Relaxed structures: amorphous Hf52La30Ti18 oxide

A learned potential made each cell by melting and quenching, and DFT then relaxed it at 0 K.

A cell of the glass, with its volume free (Hf18La10O63Ti6), relaxed in r2SCAN+rVV10:
97
Lattice="10.8522 0 0 0 10.8522 0 0 0 10.8522" pbc="T T T"
O 1.628 3.773 0.121
Ti 4.114 9.647 0.093
Hf 3.557 3.343 0.625
O 8.368 5.42 0.605
La 6.132 6.013 0.602
O 10.785 10.207 0.566
La 1.698 6.219 0.675
O 7.915 1.259 0.997
O 8.245 8.906 0.959
O 5.402 2.497 1.253
O 10.44 6.849 1.276
O 2.813 1.764 1.692
O 3.428 10.251 1.65
Hf 1.453 0.056 1.908
O 10.599 1.54 1.887
Hf 10.087 8.702 1.898
O 2.972 4.465 2.223
O 5.912 10.003 2.206
O 7.204 7.088 2.438
Hf 4.769 0.901 2.525
O 8.226 3.508 2.516
Hf 9.094 5.687 2.545
Ti 7.308 9.087 2.648
O 2.669 6.919 2.742
O 1.036 9.101 2.653
O 5.537 5.14 2.899
Hf 8.737 1.532 2.967
O 8.826 10.186 3.164
La 1.392 3.039 3.406
O 6.699 1.434 3.479
O 10.677 4.926 3.516
Ti 3.714 5.676 3.469
Hf 6.53 3.51 3.644
O 9.614 7.562 3.576
O 1.55 0.653 3.808
O 4.575 2.591 3.846
O 7.86 5.238 4.229
Ti 6.53 6.63 4.243
O 4.216 0.064 4.286
O 4.771 6.958 4.423
La 1.115 7.325 4.535
O 7.01 8.468 4.474
O 9.29 2.233 4.748
O 2.667 4.99 4.815
O 2.973 8.59 5.309
Hf 2.324 10.385 5.349
O 0.527 9.38 5.366
Hf 5.214 1.44 5.5
La 9.073 9.278 5.632
O 1.159 2.738 5.734
O 6.566 3.132 5.669
La 9.603 4.405 5.768
O 6.753 0.148 5.916
La 5.221 8.917 6.066
O 6.51 6.315 6.167
O 9.333 6.931 6.595
O 4.124 0.145 6.703
O 3.973 2.779 6.653
Hf 2.378 4.206 6.654
O 0.752 5.502 6.798
O 9.727 0.269 6.859
Hf 0.394 1.428 7.188
La 7.974 1.623 7.185
O 1.83 10.849 7.37
O 7.317 8.615 7.48
Ti 7.641 6.776 7.58
O 10.099 3.015 7.663
O 3.655 5.367 7.722
La 5.716 4.199 7.775
O 8.114 4.772 7.868
O 3.75 8.52 8.038
O 5.836 1.651 8.225
O 1.98 2.759 8.218
Hf 10.651 6.795 8.238
Hf 3.657 1.363 8.302
O 0.036 8.757 8.379
O 5.975 6.422 8.829
Hf 1.953 9.158 8.798
O 1.769 6.925 8.965
Hf 3.938 6.832 9.1
O 8.701 6.895 9.197
O 0.211 1.255 9.346
O 8.103 0.626 9.459
Hf 0.439 3.327 9.477
O 10.562 5.202 9.536
La 7.292 9.213 9.749
O 3.031 10.736 9.688
O 4.282 2.643 9.752
Ti 8.633 4.697 9.798
O 6.907 3.787 9.952
Hf 6.436 1.801 10.394
O 9.486 3.068 10.402
O 5.525 10.828 10.482
O 2.721 8.376 10.594
O 3.942 5.422 10.704
O 5.253 8.132 10.655
Hf 9.652 1.003 10.807

A cell of the glass, with its volume free (Hf18La10O63Ti6), relaxed in r2SCAN+rVV10:
97
Lattice="10.8511 0 0 0 10.8511 0 0 0 10.8511" pbc="T T T"
O 6.228 5.518 0.022
Hf 0.365 4.673 0.222
O 5.35 8.118 0.22
O 5.736 1.684 0.464
Ti 7.948 5.394 0.638
O 7.977 9.952 0.845
O 7.967 7.22 1.018
O 10.465 0.366 1.093
O 3.268 2.018 1.495
O 2.062 5.65 1.492
O 3.265 8 1.582
Hf 6.574 8.72 1.649
O 10.543 5.925 1.744
O 0.709 3.448 1.82
Hf 1.189 7.668 1.883
La 4.35 5.519 2.006
O 5.063 10.055 2.149
O 10.127 8.518 2.221
O 7.919 4.719 2.322
Hf 4.937 1.287 2.377
La 1.333 1.192 2.473
O 8.447 1.66 2.46
O 1.7 9.622 2.495
Hf 9.319 10.374 2.536
O 5.423 3.338 2.695
O 6.204 7.148 3.001
Ti 1.018 4.833 3.077
Hf 7.283 3.025 3.339
Hf 3.493 9.245 3.305
O 7.658 9.487 3.419
La 8.949 6.584 3.474
O 3.493 0.542 3.74
O 6.294 1.243 3.915
O 1.112 6.92 3.867
O 2.626 4.538 4.045
O 10.367 0.14 4.087
O 10.445 4.575 4.107
O 3.761 7.226 4.056
Ti 5.666 7.236 4.813
O 5.215 9.108 4.796
O 1.212 1.918 4.864
O 5.185 5.3 4.979
Hf 6.785 10.434 5.019
O 7.836 3.869 5.079
O 2.024 9.271 5.081
Hf 3.255 5.827 5.536
O 10.003 6.896 5.536
Ti 0.75 7.815 5.53
La 3.481 2.231 5.631
La 9.949 2.859 5.629
O 7.321 6.63 5.56
Hf 0.807 0.02 5.66
O 7.959 0.927 6.137
O 5.596 3.024 6.229
O 7.883 9.168 6.219
O 5.306 0.293 6.406
O 10.606 9.23 6.424
Hf 6.583 4.756 6.487
O 4.745 7.132 6.6
O 1.893 6.977 6.702
O 2.354 0.535 6.938
O 3.011 4.346 6.907
La 3.762 9.371 6.909
Hf 8.761 7.396 7.029
O 10.456 0.918 7.073
Hf 6.428 1.602 7.415
O 10.115 4.203 7.438
Hf 8.883 10.44 7.587
O 7.862 5.82 7.937
O 7.5 3.34 8.087
O 5.304 4.907 8.315
O 10.496 7.313 8.323
O 8.134 8.553 8.604
O 7.58 0.586 8.737
O 2.038 9 8.666
O 5.067 2.135 8.827
Ti 1.373 7.271 8.797
Ti 9.122 4.213 8.851
Hf 3.168 4.639 8.907
O 4.728 9.224 8.92
La 1.069 0.684 9.019
La 5.919 7.239 8.976
O 2.367 2.701 9.341
O 9.95 10.448 9.34
O 1.336 5.345 9.431
O 3.391 6.78 9.354
Hf 6.039 3.71 9.814
O 10.291 3.12 9.948
O 9.464 5.574 10.259
Hf 3.825 1.779 10.441
Hf 3.425 8.764 10.392
La 9.564 8.406 10.474
O 2.963 10.8 10.485
O 7.865 3.62 10.624
O 4.171 3.991 10.613
O 1.114 7.872 10.691
La 8.54 1.298 10.82

A cell of the glass, with its volume free (Hf18La10O65Ti7), relaxed in r2SCAN+rVV10:
100
Lattice="11.0139 0 0 0 11.0139 0 0 0 11.0139" pbc="T T T"
Hf 1.442 2.241 0.063
O 0.943 6.166 0.27
Hf 8.761 9.093 0.343
O 8.443 7.092 0.462
O 5.286 0.751 0.738
O 8.281 2.058 0.696
Ti 10.064 6.008 0.783
O 4.569 4.423 0.862
Hf 2.744 5.352 1.126
La 1.268 8.457 1.24
O 7.338 10.13 1.213
O 9.362 4.495 1.25
La 6.205 6.148 1.326
O 3.84 7.142 1.586
La 4.985 9.634 1.607
O 0.63 1.308 1.673
O 2.309 3.281 1.924
O 10.078 9.658 1.878
La 4.767 2.524 2.095
O 10.453 7.199 2.236
La 9.373 0.989 2.395
O 2.715 9.756 2.502
O 6.799 3.443 2.649
O 2.224 6.035 3.059
O 5.3 5.453 3.337
O 5.625 8.217 3.319
Hf 1.442 2.189 3.424
Ti 9.747 8.553 3.422
O 3.282 1.093 3.732
O 10.516 2.661 3.701
Hf 3.979 6.883 3.666
O 5.771 10.89 3.721
O 8.199 7.67 3.88
O 8.74 10.219 4.083
O 0.934 0.217 4.23
Ti 2.534 10.401 4.177
Hf 6.514 4.085 4.444
O 4.566 3.117 4.564
Hf 6.872 9.33 4.611
O 10.958 8.603 4.738
O 2.939 8.41 4.833
O 8.452 4.484 4.998
O 1.609 3.501 5.075
Hf 5.043 1.089 5.187
O 10.449 5.898 5.272
O 6.719 2.256 5.359
Hf 10.35 3.798 5.379
O 3.692 5.736 5.492
O 6.536 5.992 5.543
Hf 8.523 6.517 5.658
La 1.368 6.82 5.814
O 3.607 10.659 5.826
O 5.462 8.338 5.995
La 10.314 10.667 5.987
Hf 3.352 3.773 6.172
O 9.577 2.169 6.255
O 8.013 8.612 6.321
O 6.458 10.755 6.263
Ti 3.8 8.884 6.573
Ti 5.226 6.256 6.801
O 4.178 2.013 6.977
O 0.986 1.14 7.078
O 5.168 4.532 7.314
O 0.005 4.101 7.396
O 2.008 9.146 7.365
La 7.286 1.875 7.528
O 3.663 7.2 7.513
O 8.658 6.155 7.552
Hf 6.707 9.314 7.8
O 2.481 4.287 7.933
O 10.664 9.345 7.945
O 9.347 0.503 8.064
Hf 10.609 2.23 8.095
La 2.834 0.445 8.228
O 4.614 9.536 8.221
O 0.873 6.76 8.257
O 6.121 7.19 8.33
O 8.801 3.092 8.695
Ti 1.042 8.442 8.811
O 6.751 10.991 8.951
Hf 0.874 4.914 9.149
Hf 8.022 6.656 9.292
O 8.151 8.697 9.322
Ti 10.252 10.555 9.337
La 4.407 3.827 9.535
Hf 4.27 7.767 9.52
O 0.607 0.705 9.667
O 6.546 2.569 9.884
O 9.751 5.535 9.908
O 10.999 3.159 9.956
O 3.639 6.053 10.147
O 2.5 8.751 10.054
O 3.119 1.704 10.192
O 6.996 5.159 10.253
O 10.8 8.897 10.386
Hf 8.391 3.679 10.506
O 2.155 4.093 10.554
O 9.041 10.972 10.623
Hf 6.995 0.77 10.768
O 5.674 8.139 10.869

A cell of the glass, with its volume free (Hf18La12O66Ti6), relaxed in r2SCAN+rVV10:
102
Lattice="11.1148 0 0 0 11.1148 0 0 0 11.1148" pbc="T T T"
O 5.143 1.247 0.029
La 6.69 3.013 0.36
O 1.817 8.91 0.577
Hf 8.508 8.352 0.684
O 2.471 5.751 0.842
O 9.481 10.304 1.014
O 2.938 0.086 1.209
O 9.968 7.089 1.19
O 3.871 3.453 1.288
O 6.859 7.452 1.302
La 4.991 6.115 1.407
O 6.832 10.03 1.399
O 8.924 2.065 1.718
Hf 4.169 1.524 1.806
O 9.594 4.721 1.995
La 0.326 0.876 2.202
Hf 8.241 0.21 2.286
O 6.582 4.442 2.278
O 6.267 1.447 2.358
O 4.558 8.114 2.646
La 1.8 4.327 2.687
La 2.732 9.357 2.706
O 2.32 2.058 2.756
O 8.593 8.368 3.046
Ti 9.15 3.309 3.087
Hf 9.677 6.533 3.096
Hf 6.511 8.659 3.093
O 0.575 6.321 3.303
O 9.749 0.139 3.636
O 4.27 0.607 3.731
O 10.748 2.828 3.693
O 3.827 5.264 3.773
O 6.45 6.728 3.931
O 7.279 10.671 3.997
Hf 6.61 4.689 4.224
O 1.605 11.098 4.16
O 7.772 2.634 4.313
Hf 6.184 1.288 4.424
O 8.671 5.04 4.405
Ti 2.726 1.323 4.53
O 5.148 3.058 4.628
O 2.228 8.305 4.792
O 5.426 9.289 4.81
O 2.333 3.218 4.973
O 10.058 7.242 5.072
Hf 0.971 6.835 5.239
La 4.431 7.244 5.247
La 9.303 9.579 5.327
Ti 3.824 4.184 5.394
O 0.216 4.906 5.826
O 5.557 5.198 5.969
La 10.388 1.882 6.107
O 2.619 5.783 6.087
O 5.645 0.638 6.334
O 3.018 1.024 6.343
O 10.924 10.877 6.277
Hf 9.426 5.282 6.417
Ti 5.741 9.931 6.537
O 7.377 9.102 6.572
O 4.192 8.931 7.013
La 1.877 10.041 6.971
O 8.537 3.657 7.088
O 0.679 7.702 7.099
O 3.642 3.688 7.283
O 8.606 6.738 7.438
O 8.626 0.963 7.472
Hf 1.566 4.641 7.468
O 0.868 2.811 7.664
Hf 4.197 1.714 7.901
O 10.679 5.388 8.183
O 9.645 9.023 8.193
O 6.103 2.441 8.339
La 6.176 4.912 8.312
Ti 10.495 7.363 8.336
O 5.927 7.231 8.425
Hf 7.664 8.294 8.51
Ti 8.062 2.262 8.56
O 6.088 9.863 8.618
O 1.072 0.108 8.849
O 3.705 11.11 8.781
Hf 4.472 8.574 9.061
O 2.209 5.424 9.22
O 2.416 8.777 9.151
O 9.969 2.194 9.388
O 2.94 2.434 9.505
Hf 0.838 2.1 9.626
La 9.782 10.905 9.72
O 7.947 4.004 9.776
O 0.146 7.235 9.945
O 8.568 7.089 10.031
O 7.643 1.085 10.126
O 7.884 9.486 10.189
O 5.065 4.544 10.346
O 4.08 7.139 10.422
Hf 2.432 10.525 10.416
Hf 3.089 4.132 10.601
Hf 2.071 7.227 10.587
Hf 6.201 10.724 10.585
La 9.881 5.165 10.659
O 4.476 9.711 10.758
O 0.712 0.623 11.091
O 1.036 3.523 11.096

A cell of the glass, with its volume free (Hf18La10O63Ti6), relaxed in r2SCAN+rVV10:
97
Lattice="10.9459 0 0 0 10.9459 0 0 0 10.9459" pbc="T T T"
O 1.667 0.689 0.134
O 4.316 1.181 0.082
La 10.893 2.664 0.145
O 5.329 5.297 0.131
O 9.917 4.817 0.314
Hf 5.042 8.252 0.403
O 6.401 2.734 0.451
O 0.719 8.216 0.496
Hf 0.227 10.16 0.463
O 9.163 9.48 0.678
La 7.489 5.011 0.773
La 4.051 3.493 0.927
O 3.393 7.161 0.906
O 6.873 7.853 1.115
O 7.199 0.397 1.269
Hf 3.313 10.878 1.253
O 10.317 0.529 1.831
La 9.832 7.102 1.819
O 8.319 3.205 2.148
O 0.891 5.897 2.119
O 4.519 9.425 2.099
O 1.585 10.14 2.11
Ti 6.931 2.062 2.191
Ti 8.648 10.744 2.303
O 0.43 2.734 2.616
O 3.182 1.184 2.841
La 2.238 7.893 2.889
O 3.223 4.068 3.028
O 8.246 5.888 3.021
O 5.484 2.671 3.077
Hf 1.291 4.491 3.341
Hf 1.125 0.823 3.401
O 0.025 8.177 3.399
O 8.565 9.411 3.477
O 7.85 1.042 3.556
La 5.97 8.968 3.872
La 9.303 2.88 4.23
Hf 3.867 2.579 4.353
O 5.793 6.62 4.505
O 10.443 0.558 4.56
O 2.104 5.959 4.586
O 1.54 9.899 4.696
O 1.851 2.255 4.774
O 10.822 4.676 4.83
Hf 7.73 6.224 4.889
O 3.748 8.198 4.903
Hf 10.413 9.382 4.873
O 9.152 7.624 5.314
Hf 3.991 6.126 5.543
O 8.104 4.474 5.603
O 4.243 4.072 5.751
O 4.475 1.458 5.92
O 6.372 9.583 5.956
Hf 0.642 6.037 6.207
O 0.381 8.174 6.395
Hf 2.408 8.91 6.382
O 9.266 2.3 6.666
La 0.668 2.078 6.801
O 2.472 6.879 6.796
O 9.548 9.869 6.774
O 7.359 7.02 6.899
La 7.636 0.469 7.092
O 6.714 2.85 7.066
Ti 4.984 2.611 7.249
O 1.28 4.462 7.192
O 4.994 6.486 7.233
Ti 8.926 7.899 7.223
O 1.367 10.722 7.18
Hf 8.429 3.971 7.547
O 9.717 5.957 7.49
Hf 5.787 8.377 7.504
O 4.027 9.373 7.526
Ti 0.043 9.661 8.188
O 7.552 9.129 8.277
O 5.275 1.167 8.484
O 2.087 2.319 8.521
O 4.299 3.838 8.603
O 1.628 8.791 8.713
La 3.053 0.196 8.939
O 9.998 3.803 8.932
Hf 2.274 4.36 8.937
O 9.827 8.303 8.87
O 7.254 4.758 9.012
Hf 5.366 5.555 9.072
O 7.959 1.071 9.24
O 3.348 6.067 9.384
O 0.831 6.004 9.543
O 5.848 7.549 9.498
O 10.718 10.834 9.52
Ti 10.012 5.618 9.567
Hf 2.164 7.509 10.203
Hf 6.332 0.952 10.295
Hf 7.878 8.623 10.263
O 8.638 6.749 10.391
O 6.135 9.87 10.428
O 3.357 9.38 10.625
O 1.943 3.748 10.831

A cell of the glass, with its volume free (Hf18La10O63Ti6), relaxed in r2SCAN+rVV10:
97
Lattice="11.0327 0 0 0 11.0327 0 0 0 11.0327" pbc="T T T"
O 4.419 1.458 0.059
Hf 3.279 3.301 0.172
O 2.329 10.779 0.334
Hf 10.648 4.342 0.469
O 1.639 4.528 0.45
La 6.965 1.435 0.645
La 9.569 7.716 0.784
Ti 4.876 5.888 0.908
O 6.412 4.857 1.002
O 4.879 9.493 1.036
O 8.837 10.023 1.031
O 3.353 7.134 1.12
Ti 1.207 1.173 1.183
Ti 4.027 0.033 1.439
O 10.844 2.431 1.449
O 8.801 4.122 1.515
O 0.688 8.4 1.473
O 3.751 4.474 1.82
O 2.629 1.836 1.995
Hf 2.136 5.798 2.122
O 0.108 5.612 2.273
O 5.277 0.889 2.4
O 0.316 10.942 2.386
O 8.097 7.213 2.506
Ti 9.461 10.718 2.519
O 8.508 1.232 2.6
O 5.342 6.503 2.717
Hf 7.321 5.322 2.782
Hf 4.313 8.305 2.833
O 3.088 10.087 2.822
Ti 1.379 9.307 2.936
Hf 9.509 2.956 3.018
O 2.287 7.63 3.331
O 5.949 9.233 3.493
O 0.287 3.196 3.928
O 9.133 4.894 3.895
O 8.959 9.665 3.876
O 6.43 3.999 3.973
O 2.177 5.248 4.071
Hf 7.454 8.268 4.149
La 4.092 1.725 4.255
Hf 0.119 5.255 4.42
O 1.069 9.339 4.726
O 6.982 6.428 4.848
O 8.944 2.433 4.945
O 4.155 7.968 4.926
La 4.694 5.402 5.024
O 3.142 0.019 5.449
O 10.684 0.365 5.541
Hf 2.18 7.641 5.559
Hf 10.901 2.362 5.736
O 0.385 6.756 5.698
O 5.77 0.974 5.773
La 8.161 0.435 5.897
O 4.239 3.238 5.915
La 8.03 4.544 6.033
O 7.207 9.216 5.996
O 10.469 4.369 6.168
Hf 1.439 10.776 6.355
O 1.616 1.905 6.544
La 4.794 9.778 6.559
O 3.178 6.166 6.665
O 2.251 8.985 7.044
O 8.76 6.823 7.204
O 7.415 2.33 7.328
Hf 5.346 2.407 7.351
O 10.247 1.969 7.659
O 5.45 4.603 7.747
Hf 7.86 8.424 7.771
O 1.491 4.233 8
O 8.704 10.272 8.031
O 4.798 0.654 8.148
La 10.761 5.818 8.122
O 5.911 8.303 8.212
O 8.65 4.517 8.391
Hf 3.238 5.105 8.364
O 1.654 0.284 8.455
Hf 1.054 2.379 8.577
Hf 8.751 2.58 8.924
O 3.423 2.794 8.924
O 2.096 6.558 9.164
Hf 3.358 0.597 9.512
O 3.931 9.649 9.526
La 6.792 5.257 9.576
O 10.59 3.348 9.753
O 7.975 8.389 9.861
Ti 8.936 10.26 9.916
O 7.037 2.963 9.974
O 10.513 9.305 10.016
La 1.83 8.598 10.181
Hf 5.776 8.992 10.172
O 9.086 1.036 10.26
O 4.238 4.891 10.305
O 6.857 10.651 10.292
O 1.737 1.997 10.533
O 10.117 5.969 10.474
O 5.754 7.097 10.846
